Relaxed surfaces of GdY17Ga6O36 (Cm)

Miller indices refer to the conventional cell with roughly a = 15.6 Å, b = 8.8 Å, c = 12.4 Å, beta = 109.8°. A slab's termination, or an adsorbate's site, needn't be the most stable one. Unless it was free, the lattice is the bulk crystal's, which may come from another functional.

A (11-1) slab (12 Ga, 2 Gd, 72 O and 34 Y atoms, net moment 14 μB), relaxed in r2SCAN with the first 48 atoms held:
120
Lattice="8.9711 0 0 1.0313 12.8619 0 0 0 28.7025" pbc="T T F"
O 9.622 11.532 11.76
O 2.855 2.839 11.878
O 6.253 7.163 11.92
O 1.505 0.445 12.101
O 8.178 9.171 12.109
O 4.832 4.801 12.189
Y 4.08 6.906 12.321
Y 7.43 11.261 12.251
Y 0.713 2.552 12.355
O 7.451 3.009 12.87
O 1.766 7.273 12.851
O 5.19 11.555 12.911
Ga 6.471 1.471 13.006
Ga 0.825 5.698 13.03
Ga 4.204 10.018 13.043
O 4.693 1.56 13.574
O 8.01 5.85 13.647
O 2.424 10.162 13.606
Y 1.56 12.226 13.743
Y 3.824 3.601 13.783
Y 7.296 8.027 13.751
O 7.046 0.04 14.068
O 1.323 4.236 14.058
O 4.763 8.556 14.109
O 0.261 1.703 14.63
O 3.5 5.943 14.593
O 7.026 10.371 14.645
Y 8.035 3.835 14.977
Y 2.413 8.202 14.97
Y 5.727 12.586 14.957
O 9.208 8.56 15.091
O 3.452 12.764 15.064
O 5.757 3.884 15.193
Ga 1.814 1.552 15.681
Ga 8.56 10.19 15.699
O 3.007 2.887 15.778
Gd 5.306 5.888 15.756
O 9.823 11.516 15.844
O 6.746 7.508 15.87
Y 7.807 0.681 16.433
Y 2.162 4.894 16.425
Y 5.595 9.35 16.455
O 5.551 1.034 16.591
O 8.881 5.13 16.56
O 3.323 9.442 16.578
O 1.907 7.076 16.838
O 5.217 11.474 16.816
O 7.454 2.795 16.904
O 2.129 1.076 7.065
O 7.644 2.842 7.814
O 5.097 10.921 7.782
Y 3.733 0.237 8.041
O 2.258 7.328 8.022
Gd 0.809 2.291 8.126
O 7.94 9.513 8.125
Y 6.674 4.705 8.221
O 4.613 5.201 8.241
Y 1.049 9.119 8.242
O 7.13 12.722 8.201
Ga 6.854 10.936 8.407
Ga 3.883 6.806 8.744
O 1.836 3.968 9.028
O 5.123 8.088 9.116
Y 6.677 1.515 9.447
O 7.721 6.044 9.52
O 4.319 1.752 9.574
Y 1.066 5.904 9.645
Y 4.272 10.101 9.614
O 1.946 10.484 9.629
O 8.942 1.059 9.873
O 3.736 12.353 9.935
O 6.211 3.685 10.034
O 9.474 8.084 10.003
Y 3.873 3.928 10.107
Y 7.187 8.25 10.123
O 6.431 10.499 10.286
O 3.155 6.173 10.427
Ga 1.871 12.369 10.487
O 6.109 0.546 11.44
Y 3.699 0.759 11.516
O 0.386 4.75 11.49
O 3.718 9.08 11.527
Y 6.984 5.03 11.621
Y 1.353 9.309 11.635
Ga 5.282 2.888 16.952
Y 2.935 11.572 17.04
Y 8.618 7.327 17.089
O 1.07 0.944 17.245
O 7.836 9.621 17.284
O 4.642 4.746 17.472
O 5.025 8.111 18.305
O 8.346 12.516 18.342
O 1.618 3.961 18.355
O 4.384 2.13 18.547
O 7.495 6.211 18.641
Y 2.704 8.33 18.6
Y 6.051 12.698 18.584
Y 8.271 4.035 18.678
O 1.913 10.51 18.688
Y 2.034 1.91 19.062
Y 8.65 10.429 19.165
Y 5.312 6.052 19.316
O 9.406 8.255 19.268
O 3.839 12.643 19.254
O 8.87 1.972 19.713
O 3.136 6.292 19.692
O 6.463 10.574 19.653
Ga 7.812 0.523 20.022
O 6.341 4.228 20.013
Ga 2.138 4.803 20.023
Ga 5.481 9.069 19.968
O 6.051 0.81 20.495
Y 5.054 2.698 20.524
O 0.411 5.103 20.535
Y 8.308 6.916 20.489
O 3.739 9.403 20.462
Y 2.746 11.286 20.472
O 2.959 3.289 20.725
O 6.263 7.607 20.791
O 9.641 11.877 20.769

A (010) slab (18 Ga, 3 Gd, 108 O and 51 Y atoms, net moment 21 μB), relaxed in r2SCAN with the first 96 atoms held:
180
Lattice="12.2697 0 0 5.2596 14.7083 0 0 0 30.2258" pbc="T T F"
O 12.88 11.08 12.042
O 12.253 13.615 12.024
O 5.395 1.191 12.104
O 7.895 2.455 12.111
O 2.011 2.598 12.119
O 4.513 3.836 12.135
O 2.953 6.125 12.14
O 5.573 7.211 12.117
O 11.979 7.507 12.052
O 14.46 8.821 12.12
O 9.636 12.36 12.07
O 15.182 12.379 12.128
Y 11.968 3.24 12.376
Y 8.777 4.633 12.419
Y 9.78 8.063 12.43
Y 6.475 9.408 12.428
Y 7.356 12.995 12.393
Y 16.324 14.485 12.388
Y 7.151 0.709 13.382
Y 3.845 2.054 13.384
Y 4.726 5.641 13.419
Y 13.694 7.131 13.424
Y 14.598 10.595 13.436
Y 11.407 11.987 13.393
O 11.831 1.467 13.692
O 7.006 5.006 13.742
O 12.552 5.024 13.684
O 8.025 8.546 13.708
O 10.525 9.809 13.701
O 4.641 9.952 13.693
O 7.143 11.191 13.677
O 5.582 13.479 13.672
O 8.203 14.565 13.695
O 9.349 0.153 13.76
O 10.251 3.726 13.77
O 9.623 6.261 13.788
Y 1.024 0.425 15.113
O 5.233 0.849 15.113
Y 10.101 1.949 15.113
O 2.413 2.199 15.113
O 7.663 2.22 15.113
O 4.796 3.766 15.113
Ga 6.689 3.771 15.113
Gd 1.648 4.23 15.113
Ga 10.729 5.23 15.113
O 2.874 5.993 15.113
Y 7.804 6.816 15.113
O 5.39 7.209 15.113
O 12.258 7.627 15.113
Ga 4.348 8.73 15.113
O 14.763 8.786 15.113
Ga 11.631 9.306 15.113
Y 8.631 10.292 15.113
O 12.794 10.785 15.113
Y 5.423 11.737 15.113
O 15.316 12.056 15.113
O 9.884 12.364 15.113
O 12.466 13.569 15.113
Ga 14.338 13.601 15.113
Ga 9.31 14.109 15.113
O 9.623 6.261 16.438
O 9.349 0.153 16.466
O 11.831 1.467 16.533
O 10.251 3.726 16.456
O 7.006 5.006 16.484
O 12.552 5.024 16.542
O 8.025 8.546 16.518
O 10.525 9.809 16.525
O 4.641 9.952 16.532
O 7.143 11.191 16.549
O 8.203 14.565 16.531
O 5.582 13.479 16.554
Y 7.151 0.709 16.843
Y 3.845 2.054 16.842
Y 4.726 5.641 16.807
Y 13.694 7.131 16.802
Y 14.598 10.595 16.789
Y 11.407 11.987 16.833
Y 8.777 4.633 17.806
Y 9.78 8.063 17.796
Y 6.475 9.408 17.798
Y 7.356 12.995 17.833
Y 16.324 14.485 17.837
Y 11.968 3.24 17.85
O 5.395 1.191 18.122
O 7.895 2.455 18.115
O 2.011 2.598 18.107
O 4.513 3.836 18.091
O 2.953 6.125 18.086
O 5.573 7.211 18.109
O 14.46 8.821 18.106
O 15.182 12.379 18.098
O 11.979 7.507 18.174
O 12.88 11.08 18.184
O 9.636 12.36 18.155
O 12.253 13.615 18.202
O 8.119 8.68 7.878
Y 4.878 5.345 8.144
O 11.203 4.777 8.164
O 2.916 5.492 8.496
Y 13.232 6.32 8.46
O 9.451 2.364 8.96
Y 11.876 2.915 9.193
Y 9.328 4.511 9.206
Y 9.634 8.194 9.221
Y 6.684 9.401 9.198
O 5.503 7.082 9.263
O 11.693 7.554 9.251
O 1.731 2.585 9.359
O 4.798 3.818 9.401
O 14.278 8.052 9.367
O 10.208 12.413 9.387
O 6.715 1.04 9.658
O 14.06 11.398 9.77
Ga 8.512 1.058 9.866
O 12.95 5.079 10.329
Gd 16.277 11.817 10.315
O 7.381 4.966 10.435
Y 12.891 9.459 10.517
O 4.904 9.736 10.532
Ga 9.45 11.272 10.546
O 14.61 14.306 10.484
Y 2.846 4.184 10.626
O 10.375 9.617 10.645
O 7.624 10.786 10.601
Y 10.376 14.162 10.613
Ga 1.673 1.279 10.727
O 9.726 6.396 10.684
Ga 6.636 6.636 10.7
O 7.76 8.126 10.72
Ga 11.592 6.252 10.778
Y 3.614 7.863 10.775
O 8.154 14.681 10.813
O 12.049 1.447 10.876
Y 6.132 2.849 10.889
O 10.539 3.964 10.88
O 5.442 13.173 11.016
Ga 13.599 12.681 11.092
Ga 13.599 12.681 19.133
O 5.442 13.173 19.21
Y 6.132 2.849 19.337
O 10.539 3.964 19.346
O 12.049 1.447 19.35
Ga 11.592 6.252 19.448
O 8.154 14.681 19.412
Ga 1.673 1.279 19.499
O 9.726 6.396 19.541
Ga 6.636 6.636 19.526
Y 3.614 7.863 19.451
O 7.76 8.126 19.506
Y 2.846 4.184 19.599
O 10.375 9.617 19.581
O 7.624 10.786 19.625
Y 10.376 14.162 19.613
Y 12.891 9.459 19.709
O 4.904 9.736 19.694
Ga 9.45 11.272 19.68
O 14.61 14.306 19.741
O 7.381 4.966 19.791
O 12.95 5.079 19.897
Gd 16.277 11.817 19.911
Ga 8.512 1.058 20.36
O 14.06 11.398 20.456
O 6.715 1.04 20.568
O 4.798 3.818 20.825
O 10.208 12.413 20.839
O 1.731 2.585 20.867
O 14.278 8.052 20.859
Y 11.876 2.915 21.033
Y 9.328 4.511 21.019
O 5.503 7.082 20.963
O 11.693 7.554 20.975
Y 9.634 8.194 21.005
Y 6.684 9.401 21.028
O 9.451 2.364 21.266
O 2.916 5.492 21.73
Y 13.232 6.32 21.765
O 11.203 4.777 22.062
Y 4.878 5.345 22.082
O 8.119 8.68 22.348

A (31-1) slab (18 Ga, 3 Gd, 108 O and 51 Y atoms, net moment 21 μB), relaxed in r2SCAN with the first 72 atoms held:
180
Lattice="12.9032 0 0 6.1469 13.8089 0 0 0 29.2219" pbc="T T F"
O 11.253 1.253 12.176
O 1.796 2.722 12.201
O 7.72 7.288 12.16
O 11.32 10.609 12.224
O 4.791 6.056 12.314
O 14.343 11.811 12.387
O 14.264 7.907 12.493
O 4.791 1.976 12.591
O 10.93 6.395 12.635
O 7.582 12.536 12.557
O 17.244 11.153 12.703
O 7.865 3.194 12.764
Y 15.413 9.773 12.878
Ga 11.893 4.798 12.977
Y 12.177 8.278 13.032
Gd 8.704 8.977 13.008
Y 8.748 5.475 13.105
Y 5.555 4.089 13.202
Y 15.566 6.234 13.214
Ga 5.752 7.457 13.388
O 7.209 0.567 13.639
O 10.476 3.781 13.61
O 6.742 9.55 13.608
O 3.884 8.153 13.656
O 13.538 4.992 13.786
O 10.05 12.827 13.779
O 0.449 1.008 14.016
O 6.711 5.747 14.057
O 16.318 13.295 14.073
O 3.567 4.245 14.225
Ga 7.839 2.172 14.344
O 10.433 8.887 14.316
O 13.31 10.112 14.344
Y 11.198 1.43 14.437
Y 1.612 2.884 14.396
Ga 17.297 11.754 14.472
Y 14.23 12.512 14.631
Y 5.036 0.754 14.667
Y 7.962 13.146 14.706
Y 10.994 11.015 14.783
O 6.243 2.802 15.069
O 2.921 1.291 15.234
O 9.205 5.991 15.208
O 12.649 7.465 15.235
O 15.917 10.705 15.178
O 6.005 11.905 15.323
O 9.265 2.095 15.427
O 5.792 7.873 15.417
O 12.206 12.671 15.541
O 15.532 6.416 15.614
O 12.351 3.284 15.653
O 8.881 11.135 15.667
Y 16.616 8.353 15.93
Ga 13.252 9.087 15.907
Y 6.875 9.809 15.877
Ga 3.565 4.841 16
Y 10.042 4.104 16.148
Y 13.357 5.565 16.112
Y 7.153 6.276 16.181
Y 10.406 7.664 16.208
O 11.457 0.466 16.631
O 8.233 8.24 16.646
O 2.154 3.787 16.694
O 11.679 9.71 16.671
O 14.674 13.043 16.785
O 5.176 4.989 16.857
O 5.098 1.086 16.964
O 11.318 5.714 17.027
O 14.675 8.964 17.061
O 7.91 13.382 17.105
O 8.077 4.332 17.173
O 4.845 10.181 17.235
O 11.737 0.228 7.343
Gd 11.614 2.14 7.863
O 4.355 0.873 7.997
O 7.052 3.985 8.107
O 13.935 13.065 8.078
O 8.051 9.649 8.203
O 16.841 10.508 8.209
O 7.464 12.757 8.397
Ga 8.45 11.281 8.594
Y 18.071 12.358 8.622
Y 2.335 0.893 8.703
Y 5.491 2.735 8.67
Y 11.88 13.137 8.847
Y 14.854 11.213 8.871
O 9.882 2.024 9.049
O 13.482 2.238 9.034
Ga 8.682 0.571 9.189
O 10.088 11.746 9.247
O 3.54 7.443 9.28
O 6.797 1.241 9.394
O 13.05 5.849 9.384
Ga 4.101 9.169 9.504
O 16.043 12.844 9.547
O 6.514 6.381 9.567
Ga 7.436 4.774 9.7
O 9.744 7.819 9.712
O 12.763 10.991 9.718
O 3.403 3.126 9.776
Y 7.591 8.216 9.828
Y 10.786 9.673 10.068
Y 4.505 5.701 10.235
Y 13.949 4.067 10.321
Y 11.058 6.221 10.321
Y 14.331 7.495 10.279
O 5.729 9.459 10.291
O 15.421 9.665 10.493
O 9.067 4.834 10.625
O 5.989 3.819 10.697
O 18.465 12.799 10.745
O 2.716 0.519 10.798
O 12.195 8.156 10.756
O 8.767 0.876 11.118
O 15.279 5.648 11.058
O 11.814 13.202 11.129
O 11.898 4.105 11.208
O 8.635 10.222 11.156
Ga 3.38 2.189 11.429
Y 9.918 2.811 11.364
Ga 12.752 11.621 11.524
Y 6.726 1.38 11.617
Y 9.643 12.385 11.715
Y 6.294 10.918 11.842
Y 16.369 13.116 11.764
Y 0.507 0.658 11.851
Y 6.285 2.911 17.416
Ga 8.883 11.802 17.463
Ga 9.485 0.689 17.598
Y 3.037 1.455 17.59
Gd 12.382 2.316 17.66
Y 5.678 12.512 17.664
Y 12.545 13.193 17.765
Y 15.402 11.064 17.924
O 4.297 7.507 18.016
O 7.426 10.786 17.998
O 7.653 1.295 18.182
O 10.229 2.405 18.16
O 13.817 5.996 18.161
O 10.504 12.014 18.245
O 10.306 7.891 18.456
O 16.448 13.032 18.622
O 1.242 1.904 18.711
O 7.155 6.486 18.658
O 13.406 11.233 18.696
O 4.045 3.319 18.854
Y 8.235 8.495 18.855
Ga 4.812 9.111 18.857
Ga 8.137 4.93 18.998
Y 4.972 5.541 19.067
Y 11.708 6.2 19.119
Y 14.9 7.687 19.114
Y 11.547 9.74 19.106
O 12.407 4.013 19.375
Y 14.699 4.146 19.372
O 6.738 3.824 19.49
O 16.071 9.642 19.464
O 3.459 0.663 19.671
O 12.819 8.04 19.703
O 9.73 5.043 19.844
O 5.97 12.67 19.822
O 3.049 5.89 19.94
O 6.282 9.122 19.924
O 9.237 10.202 19.958
O 12.422 13.468 20.04
Y 10.643 3.01 20.333
Y 7.144 1.649 20.447
Ga 3.944 2.3 20.545
Y 7.276 11.07 20.457
Ga 13.395 11.882 20.548
Y 10.317 12.511 20.5
Y 1.224 0.814 20.653
Y 16.673 13.479 20.721
O 12.007 1.382 20.85
O 9.232 1.498 20.938
O 11.866 10.976 20.957
O 2.246 2.778 21.099
O 14.997 12.258 21.188
O 8.321 12.701 21.395
O 5.395 2.127 21.529

A (11-2) slab (18 Ga, 3 Gd, 108 O and 51 Y atoms, net moment 21 μB), relaxed in r2SCAN with the first 90 atoms held:
180
Lattice="8.9711 0 0 -3.3119 17.6458 0 0 0 31.315" pbc="T T F"
O 0.436 7.285 11.943
Y 4.08 9.607 11.928
Y 7.016 7.584 12.024
Ga 6.157 0.185 12.083
Y 5.727 15.865 12.132
O 3.452 16.071 12.16
O 1.766 10.152 12.272
O -0.277 4.021 12.351
O 4.832 7.617 12.63
O 2.826 1.807 12.722
O -1.945 13.705 12.711
Y -1.675 11.197 12.805
O 4.763 11.825 12.928
Ga 0.793 2.068 13.022
O 0.923 0.064 13.123
O 2.855 5.691 13.111
Ga 0.825 8.773 13.052
Y -0.133 17.323 13.116
O 0.851 15.228 13.366
O 6.024 3.397 13.63
O -0.961 9.153 13.562
Y 3.666 3.632 13.697
Y 0.713 5.613 13.662
O 5.375 0.284 13.77
O 0.237 12.213 13.829
Ga -0.411 13.95 13.752
Y 2.413 11.836 13.859
O 7.451 6.235 13.958
O 1.505 3.575 14.252
O 5.217 15.569 14.277
O 3.5 9.61 14.395
Y 2.917 15.794 14.495
O 8.591 1.808 14.633
Y 3.824 7.137 14.566
O 1.323 7.83 14.571
Ga 6.471 4.873 14.684
Y 5.595 13.473 14.776
O 3.323 13.606 14.853
O 6.746 11.549 14.958
Y 6.399 1.751 15.191
O 4.693 5.177 15.172
O -0.57 17.11 15.304
Y -2.962 17.372 15.343
O -1.158 14.079 15.446
Gd 5.306 10.014 15.487
Y -0.937 7.82 15.573
O 4.159 2.279 15.683
O 5.757 7.949 15.753
O 3.835 17.417 15.878
O 1.907 11.53 16.019
O 0.261 5.721 16.088
Y 0.529 3.222 16.186
O 7.046 3.972 16.221
Y -0.364 11.878 16.184
Ga 3.173 0.916 16.406
Y 2.162 9.361 16.491
O -0.09 9.63 16.524
O 1.91 15.496 16.49
O 3.007 7.26 16.682
O 1.393 1.269 16.868
O 5.064 13.094 16.975
Y -0.263 15.416 16.959
Ga 1.814 5.994 17.114
Y 2.672 13.393 17.056
Y 4.696 4.028 17.163
O 2.421 4.234 17.192
O -2.577 15.961 17.304
O 4.351 9.83 17.382
O 5.995 1.868 17.743
O 0.489 13.426 17.661
O 7.454 7.616 17.753
Y 2.953 17.006 17.837
O 0.42 17.634 17.959
Y 7.807 5.486 18.148
Ga 5.421 7.877 18.053
O -1.488 11.5 18.143
Ga 5.453 14.582 18.084
O 5.551 5.873 18.155
O -0.18 3.391 18.398
O 3.667 14.962 18.593
O 1.681 9.206 18.662
Y -0.677 9.441 18.729
Y 5.341 11.422 18.694
Ga 7.529 2.113 18.784
O 1.032 6.093 18.802
Y 1.382 -0.001 18.89
O 8.177 0.376 18.861
O 3.108 12.044 18.99
O 4.186 3.732 19.309
O 6.133 9.384 19.284
O 3.934 13.877 7.665
O 7.334 0.019 8.144
O 5.282 9.598 8.117
Y 4.449 11.73 8.232
O 2.217 11.987 8.246
Ga 2.199 13.809 8.416
O -1.987 15.254 8.543
O 4.798 6.503 8.655
O 6.517 12.057 8.736
Y 4.8 15.624 8.66
Y 5.233 0.022 8.774
Ga 4.458 8.23 8.833
O 3.054 0.271 8.882
Y 6.774 5.808 8.999
O 2.454 15.557 9.16
O 0.491 9.779 9.264
O 7.805 3.882 9.444
Y -1.668 10.13 9.418
Y 8.213 1.401 9.561
O -1.186 7.544 9.61
O 0.685 13.674 9.616
Ga -1.395 16.668 9.567
O 5.577 1.96 9.683
O 2.036 5.887 9.824
Y 1.04 7.835 9.916
Y -1.557 13.584 10.018
O 1.293 2.283 10.107
O 3.301 8.342 10.23
O -3.148 17.118 10.164
O 3.886 11.29 10.32
Y 1.387 11.514 10.265
Gd 0.734 4.291 10.428
Y 3.437 1.911 10.531
O 5.155 14.152 10.595
O -0.777 11.631 10.864
O 6.183 5.699 11.019
Y 3.896 6.041 11.121
O 1.292 17.524 11.115
Y 1.498 15.088 11.201
O -0.868 15.809 11.169
O 6.286 9.597 11.333
O 4.157 3.835 11.399
Ga 4.218 12.787 11.408
Y 6.456 3.481 11.457
O 7.431 1.416 11.626
O 2.431 13.118 11.794
Y 1.907 3.938 19.538
O 4.231 7.624 19.601
O 5.933 13.695 19.601
O -0.726 15.451 19.647
Y -0.304 13.069 19.714
Y 4.548 1.608 19.826
Ga 2.162 10.653 19.754
O 2.271 1.74 19.87
O 2.3 17.286 20.059
Y 2.089 7.497 20.228
O 7.319 5.255 20.269
O 6.736 2.208 20.429
Y 5.01 5.559 20.429
O 0.396 10.961 20.35
Y 3.695 13.746 20.548
O -0.301 8.058 20.625
O 1.548 13.88 20.744
O -2.569 17.393 20.95
O 2.804 5.506 20.956
O 5.094 11.477 21.048
Y 7.581 0.06 21.185
Y 5.091 9.069 21.18
O 2.733 9.633 21.186
Gd 0.907 15.919 21.193
O 0.854 3.587 21.428
Ga 7.698 6.669 21.492
Y -2.271 15.251 21.489
O 4.422 15.451 21.664
O 5.97 7.218 21.752
O -1.384 13.146 21.761
Ga 6.717 11.627 21.869
O 3.987 1.501 22.006
Y 7.638 3.55 21.957
Y 1.574 1.556 22.062
Y 0.466 9.411 22.122
O 5.479 4.167 22.307
O -1.737 10.016 22.398
O 1.533 7.551 22.478
O -0.672 16.113 22.536
O 8.373 1.544 22.6
Ga 4.162 3.114 22.805
Y 1.572 5.311 22.762
O -0.581 5.563 22.786
O 2.607 3.476 23.572
